Relaxed structures from a DFT study of O at the coincidence interface of Cu(111) with Si-terminated 3C-SiC(111)

They can include metastable forms and reference structures, such as a clean host or a free molecule. Learned potentials proposed many of the starting structures, and made any amorphous part.

A periodic cell (C36Cu91OSi36), relaxed in r2SCAN with the first 31 atoms held:
164
Lattice="8.8487 2.1895 0 -6.3205 6.5684 0 0 0 24.6907" pbc="T T T"
Si -6.311 6.565 21.035
Si -2.102 2.193 21.056
Si 0.854 2.906 21.062
Si 3.801 3.646 21.059
Si -4.214 4.379 21.062
Si -1.255 5.106 21.078
Si 1.691 5.828 21.056
Si -3.354 7.295 21.056
Si -0.404 8.031 21.062
C 4.23 1.941 21.624
C 2.111 4.128 21.624
C 5.064 4.869 21.624
C 1.278 1.195 21.674
C 7.186 2.686 21.674
C -0.829 3.401 21.689
C -2.945 5.589 21.689
C 0.008 6.327 21.689
C 2.941 7.057 21.674
Cu 1.317 2.078 23.549
Cu -1.25 2.238 23.498
Cu 6.401 2.279 23.549
Cu -0.014 4.308 23.487
Cu -2.566 4.429 23.487
Cu -3.741 6.535 23.498
Cu 1.226 6.544 23.498
Cu -6.311 6.565 23.499
Cu -1.185 6.579 23.487
Cu 3.686 6.581 23.549
Cu 3.895 2.175 23.578
Cu 2.481 4.3 23.578
Cu 5.029 4.463 23.578
Cu 0 1.478 0.891
Cu 2.564 1.485 0.902
Cu 5.106 1.483 0.895
Cu 1.262 3.645 0.893
Cu -1.272 3.677 0.863
Cu 3.808 3.674 0.907
Cu 6.326 3.69 0.899
Cu 0.023 5.839 0.866
Cu 2.534 5.847 0.896
Cu -5.038 5.882 0.891
Cu -2.497 5.883 0.868
Cu 5.056 5.896 0.888
Cu 1.292 8.04 0.891
Cu 1.29 0.782 2.95
Cu -2.509 2.982 2.934
Cu 0.015 2.967 2.937
Cu 7.608 2.967 2.943
Cu -3.764 5.177 2.94
Cu -1.237 5.16 2.929
Cu 1.289 5.151 2.938
Cu 3.819 5.168 2.946
Cu -2.491 7.35 2.95
Cu 0.035 7.337 2.94
Cu 2.556 7.349 2.945
Cu 2.555 2.966 2.951
Cu 5.087 2.969 2.952
Cu 0.032 0.07 4.994
Cu -1.239 2.267 4.98
Cu 1.299 2.264 4.989
Cu 3.832 2.264 5.004
Cu 6.355 2.255 4.992
Cu -2.494 4.466 4.99
Cu 0.036 4.453 4.99
Cu 2.571 4.453 4.984
Cu 5.092 4.459 4.984
Cu -1.224 6.638 5.007
Cu 1.297 6.631 4.998
Cu -3.752 6.651 5.009
Cu 3.827 6.651 4.992
Cu 0.04 1.555 7.011
Cu 6.355 3.744 7.027
Cu -1.226 3.751 7.03
Cu 1.339 3.758 7.023
Cu 3.85 3.754 7.048
Cu 2.572 5.935 7.041
Cu 5.094 5.948 7.037
Cu 1.301 8.108 7.035
Cu 2.578 1.571 7.064
Cu 5.103 1.554 7.064
Cu -5.014 5.944 7.051
Cu -2.481 5.941 7.077
Cu 0.042 5.923 7.076
Cu 7.627 3.008 9.034
Cu 0.125 3.077 8.992
Cu 1.309 0.872 9.091
Cu 5.115 3.035 9.118
Cu -2.506 3.051 9.065
Cu 2.625 3.058 9.123
Cu -3.751 5.244 9.116
Cu -1.218 5.211 9.146
Cu 1.325 5.228 9.132
Cu 3.814 5.253 9.087
Cu -2.465 7.426 9.132
Cu 0.051 7.398 9.129
Cu 2.576 7.416 9.088
Cu -0.982 2.382 10.87
Cu 0.069 0.109 11.112
Cu 4.873 4.56 11.138
Cu 6.372 2.201 11.197
Cu 1.346 2.37 11.166
Cu -2.483 4.567 11.215
Cu 1.358 6.681 11.201
Cu -3.741 6.763 11.161
Cu 3.878 6.76 11.213
Cu 3.808 2.324 11.293
Cu 0.029 4.547 11.258
Cu 2.509 4.539 11.336
Cu -1.215 6.703 11.264
O 6.514 4.065 12.039
Si 0.837 2.901 13.445
Si -1.27 5.073 13.429
Si -3.37 7.283 13.441
Si 3.775 3.647 13.472
Si -4.188 4.354 13.467
Si 1.693 5.814 13.451
Si -0.415 7.974 13.463
Si 2.539 8.716 13.458
Si 6.714 4.297 13.652
C 1.265 1.196 14.103
C 4.22 1.931 14.097
C -0.859 3.361 14.108
C 2.093 4.114 14.127
C -2.939 5.583 14.117
C 0.002 6.278 14.117
C 2.963 7.018 14.118
C 7.177 2.604 14.172
C 5.04 4.844 14.171
Si 1.268 1.199 16
Si 4.22 1.933 16.01
Si 7.174 2.629 16.043
Si -0.841 3.384 16.017
Si 2.107 4.118 16.022
Si 5.044 4.85 16.048
Si -2.943 5.581 16.01
Si 0.004 6.297 16.014
Si 2.958 7.029 16.013
C -0.416 1.68 16.637
C 2.533 2.413 16.633
C 5.485 3.141 16.648
C -2.526 3.879 16.646
C 0.419 4.597 16.646
C -4.63 6.065 16.629
C -1.679 6.797 16.637
C 3.364 5.334 16.659
C 1.273 7.503 16.651
Si -0.414 1.69 18.527
Si 2.536 2.418 18.532
Si 5.484 3.15 18.54
Si -2.524 3.884 18.541
Si 0.424 4.605 18.543
Si 3.371 5.339 18.544
Si -4.628 6.07 18.523
Si -1.676 6.801 18.537
Si 1.271 7.521 18.535
C 2.535 8.744 19.145
C -2.094 2.18 19.154
C 0.848 2.899 19.157
C 3.798 3.636 19.151
C -1.258 5.099 19.172
C 1.685 5.826 19.163
C 4.636 6.563 19.157
C -3.365 7.281 19.152
C -0.407 8.016 19.159

A periodic cell (C36Cu90OSi36), relaxed in r2SCAN with the first 31 atoms held:
163
Lattice="8.8487 2.1895 0 -6.3205 6.5684 0 0 0 24.6907" pbc="T T T"
Si -6.311 6.565 21.035
Si -2.102 2.193 21.056
Si 0.854 2.906 21.062
Si 3.801 3.646 21.059
Si -4.214 4.379 21.062
Si -1.255 5.106 21.078
Si 1.691 5.828 21.056
Si -3.354 7.295 21.056
Si -0.404 8.031 21.062
C 4.23 1.941 21.624
C 2.111 4.128 21.624
C 5.064 4.869 21.624
C 1.278 1.195 21.674
C 7.186 2.686 21.674
C -0.829 3.401 21.689
C -2.945 5.589 21.689
C 0.008 6.327 21.689
C 2.941 7.057 21.674
Cu 1.317 2.078 23.549
Cu -1.25 2.238 23.498
Cu 6.401 2.279 23.549
Cu -0.014 4.308 23.487
Cu -2.566 4.429 23.487
Cu -3.741 6.535 23.498
Cu 1.226 6.544 23.498
Cu -6.311 6.565 23.499
Cu -1.185 6.579 23.487
Cu 3.686 6.581 23.549
Cu 3.895 2.175 23.578
Cu 2.481 4.3 23.578
Cu 5.029 4.463 23.578
Cu -0.046 1.477 0.896
Cu 2.521 1.484 0.912
Cu 5.062 1.48 0.907
Cu 1.219 3.644 0.901
Cu -1.317 3.675 0.873
Cu 3.765 3.672 0.918
Cu 6.281 3.686 0.909
Cu -0.019 5.837 0.877
Cu 2.49 5.846 0.907
Cu -5.082 5.88 0.899
Cu -2.541 5.879 0.876
Cu 5.01 5.89 0.899
Cu 1.248 8.038 0.901
Cu -1.325 5.154 2.948
Cu 1.202 0.781 2.959
Cu -2.597 2.975 2.956
Cu -0.073 2.964 2.954
Cu 2.469 2.964 2.972
Cu 5.003 2.965 2.972
Cu 7.523 2.965 2.96
Cu 1.202 5.145 2.964
Cu -3.851 5.169 2.955
Cu 3.729 5.16 2.971
Cu -2.576 7.346 2.966
Cu -0.048 7.332 2.961
Cu 2.47 7.345 2.964
Cu 6.233 2.248 5.017
Cu -1.369 2.26 5.012
Cu 1.167 2.262 5.015
Cu 3.708 2.261 5.024
Cu 8.755 2.257 5.016
Cu -0.1 4.443 5.024
Cu 2.436 4.442 5.033
Cu 4.959 4.449 5.021
Cu -2.629 4.453 5.021
Cu -3.884 6.645 5.016
Cu -1.348 6.63 5.029
Cu 1.177 6.623 5.032
Cu 3.698 6.64 5.02
Cu -0.129 1.553 7.048
Cu 4.94 1.547 7.085
Cu 2.409 1.565 7.071
Cu -1.406 3.738 7.078
Cu 1.137 3.741 7.088
Cu 3.674 3.738 7.105
Cu 6.187 3.73 7.068
Cu -5.182 5.931 7.069
Cu -2.66 5.936 7.082
Cu -0.118 5.916 7.105
Cu 2.412 5.915 7.102
Cu 4.918 5.927 7.088
Cu 1.145 8.109 7.069
Cu 1.112 0.861 9.097
Cu -2.699 3.017 9.125
Cu -0.172 3.035 9.115
Cu 7.44 3.028 9.098
Cu -3.972 5.23 9.137
Cu -1.428 5.213 9.136
Cu -2.683 7.427 9.129
Cu -0.135 7.399 9.14
Cu 2.373 7.399 9.13
Cu 2.367 3.048 9.154
Cu 4.909 3.022 9.159
Cu 1.106 5.196 9.191
Cu 3.638 5.21 9.197
Cu -0.134 0.143 11.132
Cu -1.465 2.288 11.164
Cu 6.186 2.299 11.214
Cu 1.025 2.395 11.155
Cu -2.853 4.417 11.181
Cu -3.958 6.75 11.193
Cu 1.11 6.677 11.23
Cu -1.458 6.848 11.195
Cu 3.574 2.357 11.277
Cu 4.866 4.455 11.339
Cu 3.593 6.712 11.29
Cu 2.325 4.516 11.35
O -1.167 5.071 11.907
Si 0.882 2.887 13.438
Si 1.746 5.835 13.449
Si -3.325 7.278 13.449
Si -0.378 7.995 13.449
Si -2.067 2.147 13.453
Si 3.827 3.622 13.455
Si -4.143 4.358 13.458
Si -1.201 5.076 13.545
Si -6.261 6.549 13.454
C 1.313 1.196 14.118
C 4.259 1.923 14.112
C 7.212 2.641 14.109
C -0.802 3.371 14.115
C 2.143 4.119 14.098
C 5.1 4.837 14.107
C -2.89 5.577 14.125
C 0.054 6.301 14.123
C 3.012 7.038 14.11
Si 1.3 1.2 16.005
Si 4.248 1.93 16.009
Si 7.2 2.654 16.004
Si -0.809 3.377 16.009
Si 2.138 4.121 16.005
Si 5.09 4.845 16.01
Si -2.916 5.582 16.013
Si 0.043 6.312 16.015
Si 2.993 7.04 16.007
C -0.388 1.681 16.634
C 2.561 2.419 16.631
C 5.514 3.145 16.633
C -2.496 3.876 16.636
C 0.451 4.603 16.636
C 3.403 5.336 16.63
C -4.6 6.068 16.636
C -1.647 6.797 16.639
C 1.305 7.525 16.634
Si -0.398 1.691 18.524
Si 2.553 2.422 18.529
Si 5.503 3.153 18.531
Si -2.507 3.883 18.535
Si 0.443 4.607 18.535
Si 3.392 5.34 18.53
Si -4.611 6.071 18.525
Si -1.658 6.802 18.536
Si 1.289 7.53 18.525
C 3.815 3.639 19.145
C -6.298 6.558 19.146
C -2.079 2.181 19.153
C 0.862 2.902 19.154
C -4.197 4.373 19.154
C -1.243 5.098 19.169
C 1.702 5.831 19.151
C -3.349 7.284 19.152
C -0.391 8.02 19.155

A slab (C36Cu91OSi36), relaxed in r2SCAN with the first 31 atoms held:
164
Lattice="8.8487 2.1895 0 -6.3205 6.5684 0 0 0 35.41" pbc="T T F"
Si -2.102 2.193 14.074
Si 0.854 2.906 14.081
Si 3.801 3.646 14.077
Si -4.214 4.379 14.081
Si -1.255 5.105 14.096
Si 1.691 5.828 14.074
Si -6.311 6.565 14.053
Si -3.354 7.295 14.074
Si -0.404 8.031 14.081
C 4.23 1.941 14.643
C 2.111 4.127 14.643
C 5.064 4.869 14.643
C 1.278 1.195 14.693
C 7.186 2.686 14.693
C -0.829 3.401 14.708
C -2.944 5.589 14.708
C 0.008 6.327 14.708
C 2.941 7.057 14.693
Cu -1.25 2.238 16.516
Cu -0.014 4.308 16.505
Cu -2.566 4.429 16.505
Cu -3.741 6.535 16.516
Cu 1.226 6.544 16.516
Cu -6.311 6.565 16.517
Cu -1.185 6.579 16.505
Cu 1.317 2.078 16.568
Cu 3.895 2.175 16.596
Cu 6.401 2.278 16.568
Cu 2.481 4.3 16.596
Cu 5.029 4.463 16.596
Cu 3.686 6.581 16.568
O -1.828 7.423 5.26
Si -2.13 2.218 6.421
Si 0.865 2.959 6.421
Si -4.177 4.397 6.473
Si -1.242 5.053 6.452
Si 1.661 5.841 6.472
Si -3.095 7.328 6.475
Si -0.663 7.929 6.475
Si 3.799 3.656 6.573
Si -6.312 6.568 6.675
C 1.368 1.204 6.858
C 7.093 2.621 6.858
C -0.822 3.353 7.103
C 2.101 4.158 7.122
C 5.066 4.892 7.122
C -2.91 5.599 7.1
C -0.02 6.313 7.1
C 2.957 7.058 7.059
C 4.202 2.031 7.35
Si 1.305 1.209 8.982
Si 7.146 2.654 8.982
Si -0.832 3.395 8.993
Si 2.102 4.14 9.023
Si 5.073 4.877 9.023
Si -2.922 5.594 9.01
Si -0.007 6.314 9.01
Si 2.959 7.05 9.014
Si 4.217 1.97 9.146
C -0.406 1.673 9.556
C -2.507 3.894 9.635
C 0.417 4.615 9.635
C 3.378 5.354 9.628
C -4.618 6.078 9.603
C 1.267 7.534 9.603
C 2.509 2.439 9.663
C 5.509 3.183 9.663
C -1.675 6.809 9.67
Si -0.409 1.69 11.52
Si -2.514 3.895 11.548
Si 0.422 4.616 11.548
Si 3.377 5.352 11.544
Si -4.622 6.079 11.532
Si 1.269 7.538 11.532
Si 2.521 2.429 11.564
Si 5.503 3.17 11.564
Si -1.672 6.803 11.567
C 3.801 3.646 12.141
C 1.688 5.839 12.148
C -6.31 6.561 12.135
C -2.08 2.193 12.154
C 0.837 2.908 12.156
C -4.207 4.381 12.151
C -1.255 5.104 12.182
C -3.365 7.29 12.158
C -0.404 8.028 12.16
Cu -0.009 1.449 18.612
Cu 2.555 1.456 18.619
Cu 5.099 1.453 18.612
Cu -1.279 3.648 18.586
Cu 1.255 3.616 18.612
Cu 3.802 3.643 18.626
Cu 6.319 3.659 18.62
Cu 0.018 5.811 18.586
Cu 2.53 5.815 18.619
Cu -5.043 5.852 18.612
Cu -2.504 5.853 18.586
Cu 5.05 5.863 18.613
Cu 1.287 8.01 18.612
Cu 1.27 0.723 20.68
Cu -2.526 2.915 20.676
Cu -0.004 2.906 20.672
Cu 2.532 2.908 20.686
Cu 5.067 2.907 20.687
Cu 7.591 2.906 20.681
Cu -3.783 5.111 20.674
Cu -1.258 5.1 20.66
Cu 1.268 5.092 20.674
Cu 3.8 5.101 20.688
Cu -2.514 7.29 20.674
Cu 0.016 7.281 20.673
Cu 2.539 7.287 20.681
Cu -1.265 2.175 22.739
Cu 1.262 2.175 22.741
Cu 3.795 2.175 22.74
Cu 6.326 2.171 22.741
Cu -2.525 4.368 22.735
Cu -0.001 4.363 22.735
Cu 2.529 4.365 22.74
Cu 5.06 4.366 22.74
Cu -3.787 6.557 22.739
Cu -1.258 6.553 22.735
Cu 1.268 6.55 22.739
Cu 3.797 6.557 22.741
Cu 2.531 8.742 22.744
Cu -0.003 1.446 24.804
Cu 2.526 1.446 24.803
Cu 5.055 1.445 24.805
Cu -1.267 3.635 24.803
Cu 1.262 3.635 24.803
Cu 3.791 3.635 24.803
Cu 6.318 3.634 24.804
Cu -5.056 5.826 24.805
Cu -2.528 5.825 24.803
Cu -0.001 5.823 24.805
Cu 2.528 5.825 24.805
Cu 5.055 5.825 24.804
Cu 1.263 8.012 24.806
Cu 1.258 0.71 26.86
Cu -2.533 2.898 26.861
Cu -0.006 2.899 26.86
Cu 2.523 2.898 26.861
Cu 5.051 2.897 26.862
Cu 7.578 2.897 26.861
Cu -3.796 5.088 26.86
Cu -1.269 5.087 26.861
Cu 1.26 5.087 26.862
Cu 3.788 5.087 26.862
Cu -2.534 7.276 26.861
Cu -0.005 7.275 26.862
Cu 2.525 7.277 26.861
Cu -1.27 2.166 28.902
Cu 1.258 2.167 28.902
Cu 3.787 2.166 28.903
Cu 6.314 2.165 28.904
Cu -2.533 4.355 28.903
Cu -0.004 4.356 28.903
Cu 2.524 4.356 28.904
Cu 5.051 4.355 28.904
Cu -3.798 6.545 28.902
Cu -1.269 6.545 28.904
Cu 1.26 6.546 28.903
Cu 3.788 6.545 28.903
Cu 2.522 8.735 28.902

A slab (C36Cu91OSi36, net moment 3.9 μB), relaxed in r2SCAN with the first 31 atoms held:
164
Lattice="8.8487 2.1895 0 -6.3205 6.5684 0 0 0 35.41" pbc="T T F"
Si -2.102 2.193 14.074
Si 0.854 2.906 14.081
Si 3.801 3.646 14.077
Si -4.214 4.379 14.081
Si -1.255 5.105 14.096
Si 1.691 5.828 14.074
Si -6.311 6.565 14.053
Si -3.354 7.295 14.074
Si -0.404 8.031 14.081
C 4.23 1.941 14.643
C 2.111 4.127 14.643
C 5.064 4.869 14.643
C 1.278 1.195 14.693
C 7.186 2.686 14.693
C -0.829 3.401 14.708
C -2.944 5.589 14.708
C 0.008 6.327 14.708
C 2.941 7.057 14.693
Cu -1.25 2.238 16.516
Cu -0.014 4.308 16.505
Cu -2.566 4.429 16.505
Cu -3.741 6.535 16.516
Cu 1.226 6.544 16.516
Cu -6.311 6.565 16.517
Cu -1.185 6.579 16.505
Cu 1.317 2.078 16.568
Cu 3.895 2.175 16.596
Cu 6.401 2.278 16.568
Cu 2.481 4.3 16.596
Cu 5.029 4.463 16.596
Cu 3.686 6.581 16.568
O 2.375 3.038 5.266
Si 6.785 4.331 6.363
Si -1.214 5.107 6.423
Si -3.355 7.26 6.444
Si 0.008 0.038 6.47
Si 5.894 1.471 6.476
Si 1.102 2.95 6.488
Si 3.544 3.545 6.471
Si 1.669 5.83 6.561
C 5.001 4.778 6.841
Si 4.629 6.53 6.758
C -0.737 3.374 6.917
C 1.301 1.213 7.097
C 4.197 1.931 7.095
C 7.17 2.674 7.1
C -2.923 5.54 7.065
C -0.015 6.341 7.121
C 2.954 7.075 7.079
C 2.096 4.222 7.351
Si -0.795 3.39 8.941
Si 1.285 1.217 9.007
Si 4.207 1.939 9.005
Si 7.175 2.677 8.993
Si 5.046 4.839 8.999
Si -2.932 5.585 9.012
Si -0.002 6.322 9.022
Si 2.958 7.062 9.043
Si 2.105 4.16 9.149
C -0.405 1.699 9.605
C 5.483 3.153 9.604
C -2.505 3.864 9.556
C -4.615 6.081 9.622
C -1.686 6.808 9.629
C 1.269 7.542 9.623
C 2.537 2.427 9.662
C 0.398 4.624 9.669
C 3.399 5.37 9.669
Si -0.409 1.703 11.525
Si 5.484 3.162 11.538
Si -2.514 3.88 11.53
Si -4.62 6.081 11.54
Si -1.681 6.808 11.55
Si 1.273 7.539 11.537
Si 2.539 2.422 11.56
Si 0.412 4.616 11.565
Si 3.391 5.356 11.571
C -2.091 2.184 12.142
C 3.803 3.646 12.15
C -6.31 6.566 12.139
C -0.409 8.026 12.145
C 0.847 2.91 12.16
C -4.195 4.384 12.154
C -1.267 5.104 12.169
C 1.689 5.839 12.153
C -3.363 7.288 12.162
Cu -0.008 1.45 18.612
Cu 2.556 1.457 18.619
Cu 5.1 1.454 18.612
Cu -1.279 3.649 18.587
Cu 1.256 3.616 18.612
Cu 3.802 3.644 18.627
Cu 6.32 3.66 18.62
Cu 0.019 5.812 18.586
Cu 2.53 5.816 18.619
Cu -5.043 5.853 18.612
Cu -2.503 5.854 18.586
Cu 5.051 5.864 18.613
Cu 1.288 8.011 18.612
Cu 1.271 0.725 20.68
Cu -2.525 2.917 20.676
Cu -0.004 2.908 20.673
Cu 2.533 2.91 20.686
Cu 5.068 2.909 20.687
Cu 7.591 2.908 20.68
Cu -3.782 5.112 20.674
Cu -1.257 5.101 20.66
Cu 1.269 5.093 20.674
Cu 3.801 5.103 20.688
Cu -2.513 7.292 20.674
Cu 0.017 7.282 20.673
Cu 2.54 7.289 20.681
Cu -1.264 2.177 22.739
Cu 1.263 2.177 22.741
Cu 3.797 2.177 22.74
Cu 6.327 2.174 22.741
Cu -2.524 4.37 22.735
Cu 0 4.365 22.735
Cu 2.531 4.367 22.74
Cu 5.061 4.368 22.74
Cu -3.786 6.559 22.739
Cu -1.257 6.555 22.736
Cu 1.27 6.553 22.739
Cu 3.799 6.559 22.741
Cu 2.533 8.745 22.744
Cu -0.001 1.449 24.804
Cu 2.528 1.45 24.804
Cu 5.057 1.448 24.805
Cu -1.265 3.638 24.803
Cu 1.264 3.638 24.804
Cu 3.792 3.638 24.803
Cu 6.32 3.637 24.804
Cu -5.054 5.829 24.805
Cu -2.526 5.828 24.804
Cu 0.001 5.826 24.805
Cu 2.53 5.828 24.805
Cu 5.057 5.828 24.804
Cu 1.265 8.015 24.806
Cu 1.26 0.714 26.86
Cu -2.531 2.901 26.861
Cu -0.004 2.902 26.861
Cu 2.525 2.901 26.861
Cu 5.053 2.901 26.862
Cu 7.58 2.9 26.861
Cu -3.794 5.091 26.861
Cu -1.267 5.09 26.861
Cu 1.262 5.091 26.862
Cu 3.79 5.091 26.862
Cu -2.532 7.28 26.861
Cu -0.003 7.279 26.862
Cu 2.527 7.281 26.862
Cu -1.267 2.17 28.902
Cu 1.261 2.171 28.902
Cu 3.789 2.17 28.904
Cu 6.317 2.169 28.904
Cu -2.531 4.359 28.904
Cu -0.002 4.36 28.904
Cu 2.526 4.36 28.904
Cu 5.054 4.359 28.904
Cu -3.796 6.549 28.902
Cu -1.267 6.549 28.904
Cu 1.262 6.549 28.904
Cu 3.791 6.549 28.903
Cu 2.525 8.739 28.902

A slab (C36Cu91OSi36, net moment 2 μB), relaxed in r2SCAN with the first 31 atoms held:
164
Lattice="8.8487 2.1895 0 -6.3205 6.5684 0 0 0 35.41" pbc="T T F"
Si -2.102 2.193 14.074
Si 0.854 2.906 14.081
Si 3.801 3.646 14.077
Si -4.214 4.379 14.081
Si -1.255 5.105 14.096
Si 1.691 5.828 14.074
Si -6.311 6.565 14.053
Si -3.354 7.295 14.074
Si -0.404 8.031 14.081
C 4.23 1.941 14.643
C 2.111 4.127 14.643
C 5.064 4.869 14.643
C 1.278 1.195 14.693
C 7.186 2.686 14.693
C -0.829 3.401 14.708
C -2.944 5.589 14.708
C 0.008 6.327 14.708
C 2.941 7.057 14.693
Cu -1.25 2.238 16.516
Cu -0.014 4.308 16.505
Cu -2.566 4.429 16.505
Cu -3.741 6.535 16.516
Cu 1.226 6.544 16.516
Cu -6.311 6.565 16.517
Cu -1.185 6.579 16.505
Cu 1.317 2.078 16.568
Cu 3.895 2.175 16.596
Cu 6.401 2.278 16.568
Cu 2.481 4.3 16.596
Cu 5.029 4.463 16.596
Cu 3.686 6.581 16.568
O 2.549 2.434 5.451
Si 6.76 4.338 6.375
Si -1.224 5.132 6.374
Si 4.602 6.577 6.374
Si 1.694 5.83 6.521
Si -0.409 8.023 6.52
Si 2.533 8.751 6.513
Si 2.918 0.907 6.574
Si 1.031 2.864 6.578
Si 3.667 3.513 6.575
C -0.765 3.383 6.915
C 5.014 4.815 6.911
C -2.956 5.658 6.909
C 7.171 2.679 7.102
C 0.007 6.318 7.106
C 2.959 7.049 7.1
C 1.242 1.179 7.222
C 4.268 1.928 7.235
C 2.106 4.172 7.237
Si -0.806 3.395 8.943
Si 5.045 4.844 8.943
Si -2.946 5.618 8.941
Si 7.171 2.676 9.012
Si 0.007 6.319 9.016
Si 2.96 7.049 9.01
Si 1.263 1.201 9.092
Si 4.238 1.937 9.101
Si 2.112 4.145 9.103
C -2.518 3.889 9.498
C -0.424 1.709 9.631
C 5.495 3.175 9.635
C 0.413 4.616 9.641
C 3.395 5.355 9.635
C -4.616 6.064 9.629
C -1.679 6.79 9.64
C 1.273 7.539 9.621
C 2.537 2.425 9.675
Si -0.418 1.707 11.542
Si -2.52 3.891 11.511
Si -4.618 6.071 11.541
Si 1.272 7.538 11.534
Si 2.538 2.427 11.575
Si 5.489 3.17 11.55
Si 0.42 4.613 11.556
Si 3.388 5.35 11.55
Si -1.677 6.799 11.555
C -2.095 2.198 12.143
C -4.199 4.377 12.146
C 1.691 5.837 12.145
C -6.31 6.566 12.137
C -0.408 8.027 12.147
C 0.846 2.911 12.162
C 3.804 3.648 12.152
C -1.262 5.098 12.161
C -3.362 7.285 12.159
Cu -0.017 1.439 18.611
Cu 2.548 1.445 18.619
Cu 5.091 1.442 18.612
Cu -1.288 3.638 18.587
Cu 1.247 3.604 18.611
Cu 3.794 3.633 18.627
Cu 6.311 3.649 18.62
Cu -5.052 5.841 18.612
Cu -2.512 5.843 18.587
Cu 0.011 5.8 18.586
Cu 2.522 5.805 18.619
Cu 5.042 5.853 18.614
Cu 1.279 7.999 18.611
Cu 1.254 0.704 20.68
Cu -2.542 2.896 20.677
Cu -0.02 2.886 20.672
Cu 2.516 2.889 20.686
Cu 5.051 2.887 20.688
Cu 7.575 2.886 20.681
Cu -3.799 5.091 20.675
Cu -1.274 5.08 20.661
Cu 1.253 5.071 20.674
Cu 3.784 5.082 20.688
Cu -2.53 7.271 20.674
Cu 0 7.261 20.673
Cu 2.523 7.267 20.681
Cu -1.287 2.147 22.739
Cu 1.241 2.148 22.741
Cu 3.774 2.148 22.74
Cu 6.305 2.144 22.741
Cu -2.546 4.341 22.736
Cu -0.023 4.336 22.735
Cu 2.508 4.338 22.74
Cu 5.039 4.338 22.741
Cu -3.808 6.53 22.74
Cu -1.28 6.525 22.736
Cu 1.246 6.523 22.739
Cu 3.776 6.53 22.741
Cu 2.51 8.715 22.744
Cu -0.028 1.413 24.804
Cu 2.501 1.414 24.804
Cu 5.03 1.412 24.805
Cu -1.292 3.602 24.803
Cu 1.237 3.603 24.803
Cu 3.765 3.602 24.803
Cu 6.293 3.6 24.804
Cu -5.081 5.793 24.805
Cu -2.554 5.792 24.804
Cu -0.026 5.79 24.805
Cu 2.502 5.792 24.805
Cu 5.03 5.792 24.804
Cu 1.238 7.979 24.806
Cu 1.229 0.673 26.86
Cu -2.562 2.861 26.861
Cu -0.034 2.862 26.86
Cu 2.495 2.861 26.861
Cu 5.022 2.86 26.861
Cu 7.55 2.86 26.861
Cu -1.297 5.049 26.861
Cu -3.824 5.051 26.861
Cu 1.232 5.05 26.862
Cu 3.76 5.05 26.862
Cu -2.562 7.239 26.861
Cu -0.033 7.238 26.861
Cu 2.497 7.24 26.861
Cu -1.299 2.127 28.902
Cu 1.229 2.129 28.901
Cu 3.757 2.127 28.904
Cu 6.285 2.127 28.903
Cu -2.562 4.317 28.903
Cu -0.034 4.318 28.903
Cu 2.495 4.318 28.904
Cu 5.022 4.316 28.904
Cu -3.828 6.507 28.902
Cu -1.299 6.506 28.903
Cu 1.23 6.507 28.903
Cu 3.759 6.506 28.903
Cu 2.493 8.696 28.902
